Relaxed structures from a DFT study of the etch step (*N)SiF3 + HF(g) + NH3(g) → *NH + NH3(g) + SiF4(g) (HF breaking the last Si-N back bond, with NH3 as the proton's relay; once the site has reacted with 2 HF; the site also has a dative bond to *NH2) on amorphous Si3N4 with 4.3 NH2 and 4.3 NH per nm²

They can include metastable forms, forms that only their symmetry keeps from distorting, and reference structures, such as a clean host or a free molecule. Many lattices were held, and may come from another functional. Learned potentials proposed many of the starting structures, and made any amorphous part.

A slab (4 F, 32 H, 46 N and 31 Si atoms), relaxed in r2SCAN+rVV10 with the first 39 atoms held:
113
Lattice="10.7284 0 0 0.5929 10.8538 0 0 0 25" pbc="T T F"
H 2.188 4.547 6
H 5.754 2.33 6.18
H 10.494 4.261 6.169
H 3.997 7.335 6.398
H 6.981 8.052 6.418
H 3.483 2.948 6.589
H 6.258 10.457 6.727
H 5.228 4.859 6.786
Si 1.007 4.577 6.898
H 1.956 8.568 7.009
H 10.335 1.802 7.179
N 3.734 6.919 7.282
Si 5.192 1.868 7.478
N 3.711 2.662 7.536
N 8.811 6.255 7.483
H 2.967 10.382 7.474
N 5.474 0.144 7.553
H 8.732 0.884 7.606
H 11.187 8.916 7.608
N 0.959 6.191 7.706
Si 7.428 7.49 7.714
N 8.138 0.096 7.828
Si 4.791 5.75 7.882
Si 2.231 7.385 7.867
N 10.335 8.554 8.019
N 1.193 3.546 8.275
Si 10.277 6.88 8.401
N 3.258 10.443 8.433
Si 10.619 2.415 8.501
N 6.178 6.616 8.522
Si 6.697 0.455 8.707
N 6.376 2.136 8.839
Si 2.889 3.427 8.774
Si 9.291 9.658 8.783
Si 8.696 4.95 8.914
N 7.897 8.588 8.904
N 9.094 3.269 8.985
N 3.942 4.813 9.137
N 2.371 7.853 9.543
Si 2.248 0.796 9.618
N 0.524 1.124 9.553
Si 3.475 9.26 9.64
N 9.817 5.963 9.78
Si 7.489 3.029 9.851
N 7.284 4.748 9.91
N 4.975 8.64 9.999
Si 6.627 8.931 10.014
N 2.999 2.292 10.058
Si 6.419 6.205 10.218
N 7.104 10.532 10.336
N 9.642 10.503 10.309
Si 3.929 5.09 10.815
N 3.374 10.562 10.82
Si 10.526 0.221 10.879
H 0.375 3.668 11.145
Si 1.98 7.117 11.088
N 6.951 7.641 11.147
N 2.31 5.424 11.157
N 5.026 6.261 11.234
Si 10.071 5.715 11.443
N 7.722 2.422 11.472
Si 8.424 10.301 11.505
N 4.616 3.787 11.633
Si 4.796 7.93 11.639
N 0.953 9.644 11.625
Si 3.624 2.453 11.678
N 10.323 4.021 11.694
N 0.403 7.026 11.768
H 1.998 5.088 12.065
N 3.084 8.006 12.134
N 4.714 1.222 12.204
N 10.477 1.324 12.242
Si 9.355 2.709 12.29
N 8.962 8.818 12.328
Si 4.329 10.68 12.272
Si 10.628 8.528 12.431
Si 6.405 1.715 12.544
H 4.914 4.104 12.548
N 8.771 6.021 12.523
Si 7.913 7.482 12.565
N 5.214 9.27 12.695
N 2.329 2.585 12.839
N 7.314 0.305 12.881
H 8.302 5.209 12.904
Si 2.126 9.285 12.853
H 6.16 9.534 12.95
Si 1.233 1.293 13.195
N 2.894 10.749 13.359
H 7.932 10.719 13.794
N 6.237 2.734 13.922
N 9.084 3.108 13.939
H 6.526 3.7 13.894
N 0.851 8.731 13.89
N 7.014 7.396 14.025
F 3.42 4.569 14.06
H 9.471 3.982 14.27
H 8.252 2.814 14.438
Si 2.316 3.402 14.372
H 5.402 2.634 14.485
H 0.96 7.97 14.549
H 6.712 8.26 14.462
F 1.154 4.457 14.735
H 7.492 6.85 14.733
N 0.906 1.936 14.799
H 10.67 2.282 14.883
H 3.766 9.984 15.178
H 4.314 8.45 15.328
F 6.702 10.109 15.358
H 1.153 1.351 15.587
F 3.153 2.785 15.606
H 5.722 9.84 15.569
N 4.374 9.379 15.736
H 4.026 9.338 16.688

A slab (4 F, 32 H, 46 N and 31 Si atoms), relaxed in r2SCAN+rVV10 with the first 39 atoms held:
113
Lattice="10.7284 0 0 0.5929 10.8538 0 0 0 25" pbc="T T F"
H 2.188 4.547 6
H 5.754 2.33 6.18
H 10.494 4.261 6.169
H 3.997 7.335 6.398
H 6.981 8.052 6.418
H 3.483 2.948 6.589
H 6.258 10.457 6.727
H 5.228 4.859 6.786
Si 1.007 4.577 6.898
H 1.956 8.568 7.009
H 10.335 1.802 7.179
N 3.734 6.919 7.282
Si 5.192 1.868 7.478
N 3.711 2.662 7.536
N 8.811 6.255 7.483
H 2.967 10.382 7.474
N 5.474 0.144 7.553
H 8.732 0.884 7.606
H 11.187 8.916 7.608
N 0.959 6.191 7.706
Si 7.428 7.49 7.714
N 8.138 0.096 7.828
Si 4.791 5.75 7.882
Si 2.231 7.385 7.867
N 10.335 8.554 8.019
N 1.193 3.546 8.275
Si 10.277 6.88 8.401
N 3.258 10.443 8.433
Si 10.619 2.415 8.501
N 6.178 6.616 8.522
Si 6.697 0.455 8.707
N 6.376 2.136 8.839
Si 2.889 3.427 8.774
Si 9.291 9.658 8.783
Si 8.696 4.95 8.914
N 7.897 8.588 8.904
N 9.094 3.269 8.985
N 3.942 4.813 9.137
N 2.371 7.853 9.543
Si 2.249 0.808 9.616
N 0.523 1.131 9.566
Si 3.46 9.263 9.64
Si 7.491 3.029 9.846
N 9.801 5.978 9.781
N 7.28 4.745 9.907
N 4.969 8.655 10.007
Si 6.623 8.925 10.004
N 3.013 2.296 10.056
Si 6.42 6.201 10.22
N 7.106 10.525 10.338
N 9.654 10.495 10.302
Si 3.937 5.072 10.825
N 3.355 10.563 10.813
Si 10.53 0.222 10.897
Si 1.993 7.102 11.094
N 6.947 7.645 11.149
H 0.413 3.665 11.202
N 2.327 5.413 11.188
N 5.023 6.264 11.231
Si 10.073 5.711 11.441
N 7.718 2.41 11.464
Si 8.438 10.258 11.478
N 10.29 4.013 11.636
Si 4.776 7.933 11.627
N 0.954 9.644 11.643
Si 3.587 2.465 11.711
N 4.628 3.779 11.667
N 0.416 7.018 11.751
H 2.01 5.067 12.097
N 3.085 8.012 12.14
N 4.709 1.211 12.183
N 10.45 1.316 12.273
Si 9.351 2.717 12.264
N 8.976 8.798 12.312
Si 4.29 10.689 12.258
Si 10.639 8.506 12.426
Si 6.39 1.686 12.496
N 8.781 6.028 12.534
H 4.857 4.132 12.593
Si 7.913 7.473 12.564
N 5.227 9.285 12.713
H 6.202 9.588 12.701
N 7.242 0.222 12.848
N 2.318 2.587 12.836
Si 2.119 9.284 12.882
H 8.438 5.235 13.066
Si 1.253 1.324 13.199
N 2.895 10.74 13.37
H 7.703 0.032 13.728
N 9.019 3.251 13.881
N 0.839 8.706 13.898
N 6.227 2.531 14.005
N 7.037 7.483 14.038
F 1.105 4.4 14.14
H 6.08 7.79 14.11
H 6.875 3.289 14.181
H 9.791 3.807 14.247
H 5.288 2.819 14.266
F 3.571 4.411 14.26
H 0.957 7.94 14.55
H 8.63 2.64 14.585
Si 2.337 3.365 14.589
H 5.519 10.184 14.571
H 7.256 6.774 14.72
N 0.957 1.88 14.856
H 5.767 0.763 14.97
F 3.475 2.148 15.121
H 10.765 2.237 15.079
H 4.159 0.695 15.247
N 5.02 0.098 15.26
H 1.261 1.249 15.588
F 2.145 3.784 16.171
H 5.795 10.578 16.186

A slab (4 F, 32 H, 46 N and 31 Si atoms), relaxed in r2SCAN+rVV10 with the first 39 atoms held:
113
Lattice="10.7284 0 0 0.5929 10.8538 0 0 0 25" pbc="T T F"
H 2.188 4.547 6
H 5.754 2.33 6.18
H 10.494 4.261 6.169
H 3.997 7.335 6.398
H 6.981 8.052 6.418
H 3.483 2.948 6.589
H 6.258 10.457 6.727
H 5.228 4.859 6.786
Si 1.007 4.577 6.898
H 1.956 8.568 7.009
H 10.335 1.802 7.179
N 3.734 6.919 7.282
Si 5.192 1.868 7.478
N 3.711 2.662 7.536
N 8.811 6.255 7.483
H 2.967 10.382 7.474
N 5.474 0.144 7.553
H 8.732 0.884 7.606
H 11.187 8.916 7.608
N 0.959 6.191 7.706
Si 7.428 7.49 7.714
N 8.138 0.096 7.828
Si 4.791 5.75 7.882
Si 2.231 7.385 7.867
N 10.335 8.554 8.019
N 1.193 3.546 8.275
Si 10.277 6.88 8.401
N 3.258 10.443 8.433
Si 10.619 2.415 8.501
N 6.178 6.616 8.522
Si 6.697 0.455 8.707
N 6.376 2.136 8.839
Si 2.889 3.427 8.774
Si 9.291 9.658 8.783
Si 8.696 4.95 8.914
N 7.897 8.588 8.904
N 9.094 3.269 8.985
N 3.942 4.813 9.137
N 2.371 7.853 9.543
Si 2.249 0.808 9.616
N 0.523 1.131 9.567
Si 3.46 9.263 9.64
Si 7.491 3.029 9.843
N 9.8 5.978 9.782
N 7.281 4.745 9.907
N 4.969 8.656 10.007
Si 6.623 8.925 10.004
N 3.013 2.295 10.055
Si 6.419 6.201 10.22
N 7.108 10.524 10.339
N 9.656 10.493 10.303
Si 3.937 5.073 10.824
N 3.352 10.563 10.814
Si 10.532 0.221 10.898
Si 1.992 7.102 11.094
N 6.948 7.644 11.147
H 0.411 3.664 11.207
N 2.327 5.413 11.187
N 5.022 6.264 11.231
Si 10.071 5.711 11.441
N 7.717 2.406 11.461
Si 8.44 10.256 11.479
N 10.286 4.012 11.636
Si 4.775 7.934 11.628
N 0.951 9.644 11.647
Si 3.588 2.465 11.708
N 4.631 3.779 11.664
N 0.415 7.016 11.753
H 2.01 5.068 12.096
N 3.084 8.013 12.142
N 4.709 1.211 12.18
N 10.452 1.317 12.273
Si 9.349 2.713 12.261
N 8.973 8.796 12.318
Si 4.289 10.688 12.26
Si 10.638 8.503 12.429
Si 6.389 1.683 12.491
N 8.779 6.026 12.535
H 4.859 4.137 12.588
Si 7.91 7.47 12.565
N 5.226 9.284 12.714
H 6.202 9.587 12.701
N 7.249 0.226 12.849
N 2.32 2.592 12.833
Si 2.118 9.284 12.885
H 8.429 5.232 13.06
Si 1.255 1.329 13.2
N 2.893 10.743 13.372
H 7.677 0.008 13.737
N 9.014 3.24 13.882
N 0.84 8.7 13.901
N 6.22 2.52 14.007
N 7.031 7.472 14.037
F 1.105 4.415 14.118
H 6.082 7.803 14.113
H 5.29 2.858 14.239
H 6.902 3.245 14.202
H 9.782 3.806 14.24
F 3.571 4.431 14.243
H 0.961 7.925 14.543
H 8.669 2.601 14.586
Si 2.337 3.386 14.58
H 5.572 10.231 14.609
H 7.226 6.735 14.697
H 5.749 0.878 14.938
N 0.958 1.895 14.854
F 3.47 2.178 15.121
H 10.765 2.249 15.078
N 5.052 0.166 15.272
H 4.161 0.712 15.272
H 1.266 1.272 15.591
F 2.139 3.817 16.157
H 5.876 10.687 16.202

A slab (4 F, 32 H, 46 N and 31 Si atoms), relaxed in r2SCAN+rVV10 with the first 39 atoms held:
113
Lattice="10.7284 0 0 0.5929 10.8538 0 0 0 25" pbc="T T F"
H 2.188 4.547 6
H 5.754 2.33 6.18
H 10.494 4.261 6.169
H 3.997 7.335 6.398
H 6.981 8.052 6.418
H 3.483 2.948 6.589
H 6.258 10.457 6.727
H 5.228 4.859 6.786
Si 1.007 4.577 6.898
H 1.956 8.568 7.009
H 10.335 1.802 7.179
N 3.734 6.919 7.282
Si 5.192 1.868 7.478
N 3.711 2.662 7.536
N 8.811 6.255 7.483
H 2.967 10.382 7.474
N 5.474 0.144 7.553
H 8.732 0.884 7.606
H 11.187 8.916 7.608
N 0.959 6.191 7.706
Si 7.428 7.49 7.714
N 8.138 0.096 7.828
Si 4.791 5.75 7.882
Si 2.231 7.385 7.867
N 10.335 8.554 8.019
N 1.193 3.546 8.275
Si 10.277 6.88 8.401
N 3.258 10.443 8.433
Si 10.619 2.415 8.501
N 6.178 6.616 8.522
Si 6.697 0.455 8.707
N 6.376 2.136 8.839
Si 2.889 3.427 8.774
Si 9.291 9.658 8.783
Si 8.696 4.95 8.914
N 7.897 8.588 8.904
N 9.094 3.269 8.985
N 3.942 4.813 9.137
N 2.371 7.853 9.543
Si 2.25 0.811 9.614
N 0.524 1.132 9.567
Si 3.462 9.262 9.634
Si 7.484 3.03 9.844
N 9.808 5.97 9.789
N 7.282 4.748 9.91
N 3.041 2.284 10.025
N 4.969 8.653 10.001
Si 6.625 8.929 10.008
Si 6.416 6.202 10.218
N 7.11 10.528 10.344
N 9.655 10.488 10.31
Si 3.926 5.08 10.816
N 3.339 10.553 10.814
Si 10.528 0.234 10.901
Si 1.98 7.112 11.097
N 6.951 7.642 11.144
N 2.314 5.424 11.173
N 5.019 6.263 11.231
H 0.43 3.649 11.361
N 7.692 2.414 11.468
Si 10.064 5.716 11.457
Si 8.437 10.286 11.496
Si 4.776 7.934 11.627
Si 3.544 2.458 11.708
N 4.593 3.78 11.657
N 10.285 4.023 11.73
N 0.956 9.659 11.662
N 0.404 7.03 11.774
H 1.992 5.015 12.051
N 3.08 8.008 12.148
N 4.7 1.215 12.171
Si 4.304 10.686 12.233
N 10.426 1.315 12.273
Si 9.318 2.699 12.286
N 8.961 8.819 12.348
Si 10.631 8.527 12.444
Si 6.36 1.694 12.508
H 4.939 4.136 12.539
N 8.776 6.042 12.55
Si 7.899 7.481 12.565
N 5.217 9.28 12.7
N 2.268 2.578 12.752
H 6.188 9.575 12.77
N 7.281 0.285 12.872
Si 2.131 9.291 12.888
H 8.389 5.249 13.048
Si 1.271 1.367 13.171
N 2.923 10.746 13.396
H 8.101 10.77 13.783
N 8.947 3.129 13.926
N 0.842 8.733 13.919
N 6.078 2.577 13.994
N 6.963 7.401 13.994
H 5.134 2.941 14.085
H 6.149 7.964 14.183
H 6.729 3.308 14.256
H 9.626 3.714 14.403
H 8.424 2.547 14.563
H 0.957 7.964 14.569
H 3.55 0.212 14.693
H 10.394 1.875 14.759
H 7.385 7.014 14.825
N 0.613 1.504 14.903
H 4.971 1.144 15.02
H 0.53 0.549 15.258
F 0.799 3.889 15.317
N 4.292 0.467 15.413
H 5.367 10.475 15.702
F 2.981 3.162 15.887
Si 1.482 2.611 16.102
H 3.762 0.881 16.197
F 2.14 1.19 16.767
F 0.71 2.918 17.467

A slab (4 F, 32 H, 46 N and 31 Si atoms), relaxed in r2SCAN+rVV10 with the first 39 atoms held:
113
Lattice="10.7284 0 0 0.5929 10.8538 0 0 0 25" pbc="T T F"
H 2.188 4.547 6
H 5.754 2.33 6.18
H 10.494 4.261 6.169
H 3.997 7.335 6.398
H 6.981 8.052 6.418
H 3.483 2.948 6.589
H 6.258 10.457 6.727
H 5.228 4.859 6.786
Si 1.007 4.577 6.898
H 1.956 8.568 7.009
H 10.335 1.802 7.179
N 3.734 6.919 7.282
Si 5.192 1.868 7.478
N 3.711 2.662 7.536
N 8.811 6.255 7.483
H 2.967 10.382 7.474
N 5.474 0.144 7.553
H 8.732 0.884 7.606
H 11.187 8.916 7.608
N 0.959 6.191 7.706
Si 7.428 7.49 7.714
N 8.138 0.096 7.828
Si 4.791 5.75 7.882
Si 2.231 7.385 7.867
N 10.335 8.554 8.019
N 1.193 3.546 8.275
Si 10.277 6.88 8.401
N 3.258 10.443 8.433
Si 10.619 2.415 8.501
N 6.178 6.616 8.522
Si 6.697 0.455 8.707
N 6.376 2.136 8.839
Si 2.889 3.427 8.774
Si 9.291 9.658 8.783
Si 8.696 4.95 8.914
N 7.897 8.588 8.904
N 9.094 3.269 8.985
N 3.942 4.813 9.137
N 2.371 7.853 9.543
N 0.525 1.119 9.545
Si 2.254 0.811 9.621
Si 3.469 9.265 9.638
Si 7.492 3.027 9.832
N 9.805 5.973 9.787
N 7.28 4.743 9.907
N 4.972 8.643 9.997
Si 6.627 8.925 10.012
N 2.997 2.308 10.071
Si 6.415 6.198 10.216
N 7.108 10.527 10.345
N 9.655 10.492 10.308
Si 3.912 5.087 10.811
N 3.366 10.562 10.817
Si 10.54 0.222 10.884
Si 1.972 7.118 11.092
N 6.958 7.631 11.138
H 0.402 3.674 11.226
N 2.298 5.426 11.162
N 5.017 6.258 11.228
N 7.723 2.39 11.433
Si 10.061 5.722 11.453
Si 8.439 10.298 11.498
Si 4.772 7.929 11.626
N 0.954 9.644 11.645
N 4.565 3.789 11.663
N 10.303 4.03 11.701
Si 3.538 2.46 11.755
N 0.399 7.034 11.773
H 1.974 5.03 12.044
N 3.076 8 12.144
N 4.711 1.225 12.207
N 10.477 1.33 12.233
Si 9.348 2.696 12.253
N 8.947 8.824 12.346
Si 4.308 10.683 12.269
Si 10.619 8.531 12.439
Si 6.388 1.707 12.491
H 4.984 4.171 12.497
N 8.777 6.037 12.548
Si 7.894 7.474 12.566
N 5.224 9.27 12.688
H 6.195 9.552 12.783
N 7.33 0.322 12.883
N 2.344 2.542 12.936
Si 2.127 9.281 12.881
H 8.429 5.249 13.082
Si 1.266 1.323 13.209
N 2.909 10.723 13.38
H 8.004 10.714 13.777
N 6.194 2.712 13.909
N 8.975 3.134 13.884
N 0.826 8.751 13.912
H 5.312 3.204 13.967
N 6.953 7.38 13.989
H 6.933 3.387 14.076
H 6.183 7.994 14.206
H 3.432 1.974 14.432
H 9.703 3.623 14.396
H 8.471 2.52 14.51
H 0.922 8.014 14.6
H 10.246 1.623 14.682
H 7.392 7.012 14.82
N 0.461 1.281 14.888
H 4.977 1.604 15.027
H 0.386 0.272 15.069
H 3.651 0.539 15.247
N 3.971 1.509 15.229
F 0.241 3.483 15.89
H 3.712 1.962 16.109
Si 0.985 2.122 16.464
F 1.861 0.743 16.777
F 2.316 3.005 16.785
F 10.667 1.883 17.64

A slab (4 F, 32 H, 46 N and 31 Si atoms), relaxed in r2SCAN+rVV10 with the first 39 atoms held:
113
Lattice="10.7284 0 0 0.5929 10.8538 0 0 0 25" pbc="T T F"
H 2.188 4.547 6
H 5.754 2.33 6.18
H 10.494 4.261 6.169
H 3.997 7.335 6.398
H 6.981 8.052 6.418
H 3.483 2.948 6.589
H 6.258 10.457 6.727
H 5.228 4.859 6.786
Si 1.007 4.577 6.898
H 1.956 8.568 7.009
H 10.335 1.802 7.179
N 3.734 6.919 7.282
Si 5.192 1.868 7.478
N 3.711 2.662 7.536
N 8.811 6.255 7.483
H 2.967 10.382 7.474
N 5.474 0.144 7.553
H 8.732 0.884 7.606
H 11.187 8.916 7.608
N 0.959 6.191 7.706
Si 7.428 7.49 7.714
N 8.138 0.096 7.828
Si 4.791 5.75 7.882
Si 2.231 7.385 7.867
N 10.335 8.554 8.019
N 1.193 3.546 8.275
Si 10.277 6.88 8.401
N 3.258 10.443 8.433
Si 10.619 2.415 8.501
N 6.178 6.616 8.522
Si 6.697 0.455 8.707
N 6.376 2.136 8.839
Si 2.889 3.427 8.774
Si 9.291 9.658 8.783
Si 8.696 4.95 8.914
N 7.897 8.588 8.904
N 9.094 3.269 8.985
N 3.942 4.813 9.137
N 2.371 7.853 9.543
Si 2.248 0.796 9.622
N 0.523 1.14 9.58
Si 3.476 9.264 9.64
N 9.814 5.964 9.785
Si 7.486 3.026 9.851
N 7.282 4.744 9.909
N 3.031 2.28 10.025
N 4.974 8.635 9.996
Si 6.627 8.925 10.013
Si 6.421 6.203 10.22
N 7.099 10.53 10.34
N 9.642 10.495 10.312
Si 3.926 5.093 10.822
N 3.376 10.558 10.82
Si 10.517 0.226 10.903
H 0.234 3.677 10.965
Si 1.974 7.136 11.084
N 6.97 7.632 11.136
N 2.308 5.44 11.174
N 5.029 6.261 11.236
N 7.71 2.409 11.468
Si 10.066 5.726 11.453
Si 8.418 10.29 11.503
Si 4.778 7.93 11.632
N 0.952 9.645 11.639
Si 3.599 2.42 11.668
N 4.531 3.792 11.68
N 10.319 4.016 11.678
N 0.404 7.036 11.766
H 2.05 5.188 12.126
N 3.077 8.007 12.142
N 4.692 1.216 12.228
N 10.419 1.303 12.287
Si 9.33 2.706 12.282
N 8.954 8.821 12.344
Si 4.308 10.67 12.294
H 1.63 3.31 12.446
Si 10.621 8.53 12.44
Si 6.378 1.718 12.552
H 4.982 4.007 12.565
N 8.793 6.039 12.556
Si 7.901 7.474 12.572
N 2.216 2.518 12.709
N 5.222 9.262 12.695
H 6.185 9.557 12.838
N 7.247 0.267 12.879
Si 2.124 9.286 12.878
H 8.442 5.242 13.077
Si 1.211 1.257 13.245
N 2.893 10.742 13.369
N 6.201 2.828 13.824
H 8.1 10.785 13.794
N 9.034 3.238 13.892
H 6.862 3.577 13.949
N 0.834 8.742 13.904
N 6.96 7.378 13.99
H 6.194 7.989 14.226
H 9.792 3.733 14.347
H 8.423 2.763 14.54
H 0.936 8.009 14.595
H 5.681 2.661 14.683
H 7.357 6.928 14.8
N 0.691 1.511 14.95
H 10.428 1.75 14.976
F 1.006 3.952 15.006
H 0.794 0.618 15.433
F 2.982 1.955 15.685
Si 1.702 2.874 15.994
F 2.581 4.012 16.754
N 5.48 2.845 16.856
H 4.67 3.456 16.914
H 5.134 1.925 17.105
F 0.814 2.458 17.257
H 6.117 3.124 17.595

A slab (4 F, 32 H, 46 N and 31 Si atoms), relaxed in r2SCAN+rVV10 with the first 39 atoms held:
113
Lattice="10.7284 0 0 0.5929 10.8538 0 0 0 25" pbc="T T F"
H 2.188 4.547 6
H 5.754 2.33 6.18
H 10.494 4.261 6.169
H 3.997 7.335 6.398
H 6.981 8.052 6.418
H 3.483 2.948 6.589
H 6.258 10.457 6.727
H 5.228 4.859 6.786
Si 1.007 4.577 6.898
H 1.956 8.568 7.009
H 10.335 1.802 7.179
N 3.734 6.919 7.282
Si 5.192 1.868 7.478
N 3.711 2.662 7.536
N 8.811 6.255 7.483
H 2.967 10.382 7.474
N 5.474 0.144 7.553
H 8.732 0.884 7.606
H 11.187 8.916 7.608
N 0.959 6.191 7.706
Si 7.428 7.49 7.714
N 8.138 0.096 7.828
Si 4.791 5.75 7.882
Si 2.231 7.385 7.867
N 10.335 8.554 8.019
N 1.193 3.546 8.275
Si 10.277 6.88 8.401
N 3.258 10.443 8.433
Si 10.619 2.415 8.501
N 6.178 6.616 8.522
Si 6.697 0.455 8.707
N 6.376 2.136 8.839
Si 2.889 3.427 8.774
Si 9.291 9.658 8.783
Si 8.696 4.95 8.914
N 7.897 8.588 8.904
N 9.094 3.269 8.985
N 3.942 4.813 9.137
N 2.371 7.853 9.543
Si 2.248 0.797 9.618
N 0.525 1.124 9.552
Si 3.475 9.26 9.64
N 9.817 5.961 9.779
Si 7.49 3.029 9.85
N 7.284 4.748 9.91
N 4.975 8.64 9.998
Si 6.627 8.931 10.014
N 2.999 2.292 10.058
Si 6.42 6.205 10.218
N 7.104 10.532 10.337
N 9.643 10.504 10.308
Si 3.93 5.089 10.816
N 3.375 10.563 10.82
Si 10.528 0.221 10.879
Si 1.978 7.115 11.088
N 6.952 7.641 11.147
H 0.374 3.666 11.156
N 2.311 5.423 11.158
N 5.027 6.26 11.236
Si 10.067 5.713 11.443
N 7.725 2.419 11.47
Si 8.426 10.303 11.504
N 4.621 3.785 11.627
Si 4.794 7.928 11.637
N 0.954 9.643 11.623
Si 3.627 2.453 11.677
N 10.318 4.02 11.697
N 0.401 7.024 11.768
H 2.001 5.087 12.067
N 3.083 8.004 12.134
N 4.716 1.222 12.208
N 10.481 1.323 12.242
Si 9.354 2.703 12.29
N 8.963 8.82 12.325
Si 4.33 10.68 12.273
Si 10.628 8.528 12.429
Si 6.407 1.716 12.546
H 4.93 4.096 12.54
N 8.765 6.02 12.519
Si 7.914 7.485 12.564
N 5.212 9.267 12.693
N 2.333 2.587 12.84
N 7.324 0.31 12.883
H 8.284 5.209 12.89
Si 2.126 9.285 12.852
H 6.152 9.521 12.974
Si 1.235 1.295 13.196
N 2.894 10.749 13.359
H 7.929 10.715 13.792
N 6.226 2.735 13.92
N 9.083 3.094 13.942
H 6.576 3.68 13.937
N 0.85 8.729 13.888
N 7.037 7.412 14.036
F 3.439 4.563 14.065
H 9.456 3.973 14.277
Si 2.328 3.401 14.375
H 5.372 2.662 14.458
H 8.277 2.768 14.46
H 0.957 7.966 14.546
H 6.766 8.282 14.485
F 1.171 4.46 14.744
H 7.536 6.864 14.728
N 0.912 1.938 14.801
H 10.679 2.287 14.888
H 3.764 9.956 15.177
H 4.33 8.423 15.262
F 6.701 10.063 15.345
H 1.158 1.351 15.588
F 3.161 2.778 15.608
H 5.714 9.798 15.556
N 4.378 9.335 15.711
H 4.03 9.25 16.659

A slab (4 F, 32 H, 46 N and 31 Si atoms), relaxed in r2SCAN+rVV10 with the first 39 atoms held:
113
Lattice="10.7284 0 0 0.5929 10.8538 0 0 0 25" pbc="T T F"
H 2.188 4.547 6
H 5.754 2.33 6.18
H 10.494 4.261 6.169
H 3.997 7.335 6.398
H 6.981 8.052 6.418
H 3.483 2.948 6.589
H 6.258 10.457 6.727
H 5.228 4.859 6.786
Si 1.007 4.577 6.898
H 1.956 8.568 7.009
H 10.335 1.802 7.179
N 3.734 6.919 7.282
Si 5.192 1.868 7.478
N 3.711 2.662 7.536
N 8.811 6.255 7.483
H 2.967 10.382 7.474
N 5.474 0.144 7.553
H 8.732 0.884 7.606
H 11.187 8.916 7.608
N 0.959 6.191 7.706
Si 7.428 7.49 7.714
N 8.138 0.096 7.828
Si 4.791 5.75 7.882
Si 2.231 7.385 7.867
N 10.335 8.554 8.019
N 1.193 3.546 8.275
Si 10.277 6.88 8.401
N 3.258 10.443 8.433
Si 10.619 2.415 8.501
N 6.178 6.616 8.522
Si 6.697 0.455 8.707
N 6.376 2.136 8.839
Si 2.889 3.427 8.774
Si 9.291 9.658 8.783
Si 8.696 4.95 8.914
N 7.897 8.588 8.904
N 9.094 3.269 8.985
N 3.942 4.813 9.137
N 2.371 7.853 9.543
Si 2.25 0.798 9.62
N 0.527 1.122 9.552
Si 3.481 9.258 9.635
Si 7.489 3.028 9.848
N 9.816 5.961 9.778
N 7.278 4.739 9.896
N 4.978 8.64 10.022
Si 6.642 8.914 10.042
N 2.997 2.301 10.068
Si 6.442 6.205 10.217
N 7.107 10.527 10.34
N 9.642 10.495 10.317
Si 3.938 5.102 10.813
N 3.384 10.56 10.818
Si 10.523 0.225 10.882
H 0.368 3.684 11.094
Si 1.954 7.109 11.083
N 7.044 7.594 11.099
N 2.314 5.422 11.157
N 5.04 6.272 11.244
Si 10.05 5.716 11.442
N 7.721 2.429 11.471
Si 8.42 10.307 11.519
Si 4.732 7.925 11.635
N 0.952 9.655 11.641
Si 3.639 2.467 11.681
N 4.632 3.807 11.657
N 10.338 4.027 11.678
N 11.11 7.034 11.765
H 1.979 5.063 12.048
N 3.05 7.982 12.14
N 4.735 1.239 12.169
N 10.491 1.342 12.234
Si 4.371 10.686 12.243
Si 9.357 2.728 12.284
Si 10.619 8.537 12.449
N 8.95 8.836 12.377
N 8.748 6.009 12.516
Si 6.425 1.704 12.554
H 4.894 4.178 12.563
Si 7.913 7.484 12.57
N 5.27 9.277 12.598
N 7.393 0.352 12.904
N 2.36 2.583 12.864
Si 2.131 9.288 12.858
H 8.41 5.232 13.068
Si 1.242 1.296 13.18
N 2.922 10.751 13.354
H 5.677 9.163 13.518
H 7.853 10.656 13.747
N 9.092 3.155 13.933
N 0.859 8.736 13.901
N 6.29 2.607 14.045
N 7.029 7.511 14.032
H 5.457 3.163 14.202
H 9.569 4.004 14.217
F 3.568 4.432 14.179
H 8.133 3.119 14.283
Si 2.354 3.349 14.419
H 6.777 6.655 14.503
H 0.967 7.972 14.556
H 7.104 8.288 14.678
N 0.891 1.95 14.784
H 6.345 1.947 14.819
H 10.651 2.307 14.829
F 1.262 4.475 14.767
H 3.792 10.625 15.179
F 6.686 10.161 15.325
H 1.07 1.346 15.577
H 5.684 10.391 15.648
F 3.117 2.685 15.692
N 4.404 10.68 16.007
H 3.736 0.777 16.359
H 4.059 10.041 16.715
